Relaxed surfaces of Sc2ZrO (Cmmm)

Miller indices refer to the conventional cell with roughly a = 4.8 Å, b = 9.2 Å, c = 3.2 Å. A slab's termination, or an adsorbate's site, needn't be the most stable one. Unless it was free, the lattice is the bulk crystal's, which may come from another functional.

A (041) slab (7 O, 14 Sc and 7 Zr atoms), relaxed in r2SCAN+rVV10:
28
Lattice="4.8232 0 0 2.4116 7.8264 0 0 0 26.629" pbc="T T F"
Sc 4.823 4.489 7.593
O 4.823 6.621 7.651
Sc 2.412 0.863 7.906
Zr 2.412 6.634 7.998
Sc 4.823 1.797 9.387
O 4.823 3.946 9.585
Zr 2.412 4.083 9.601
Sc 4.823 6.16 9.912
Sc 2.412 7.049 11.207
Zr 2.412 1.384 11.496
O 4.823 1.387 11.464
Sc 4.823 3.539 11.733
Sc 2.412 4.463 13.052
O 2.412 6.616 13.314
Zr 4.823 6.616 13.314
Sc 4.823 0.942 13.577
Sc 2.412 1.866 14.896
Zr 4.823 4.02 15.133
O 2.412 4.017 15.165
Sc 2.412 6.182 15.422
Sc 4.823 7.071 16.717
Zr 4.823 1.322 17.028
O 2.412 1.458 17.044
Sc 2.412 3.607 17.242
Zr 2.412 6.597 18.631
Sc 4.823 4.542 18.723
Sc 2.412 0.916 19.036
O 4.823 6.61 18.978

A (110) slab (8 O, 16 Sc and 8 Zr atoms), relaxed in r2SCAN+rVV10:
32
Lattice="3.1863 0 0 0 10.2875 0 0 0 32.0409" pbc="T T F"
Zr 1.593 0.912 7.808
Sc 0 3.324 8.783
Sc 0 8.731 8.926
O 1.593 7.429 9.58
O 1.593 2.194 9.704
Sc 0 6.086 10.251
Sc 0 0.948 10.471
Zr 1.593 3.504 11.656
Zr 1.593 8.528 11.755
Sc 0 5.837 13.183
Sc 0 0.661 13.264
O 1.593 4.528 13.857
O 1.593 9.66 13.927
Sc 0 3.244 14.544
Sc 0 8.367 14.581
Zr 1.593 5.661 15.988
Zr 1.593 0.501 16.053
Sc 0 2.919 17.497
Sc 0 8.083 17.46
O 1.593 6.791 18.114
O 1.593 1.635 18.184
Sc 0 5.501 18.776
Sc 0 0.326 18.858
Zr 1.593 7.922 20.286
Zr 1.593 2.658 20.385
Sc 0 5.214 21.57
Sc 0 0.076 21.79
O 1.593 3.968 22.337
O 1.593 9.021 22.461
Sc 0 7.72 23.115
Sc 0 2.838 23.258
Zr 1.593 5.25 24.233
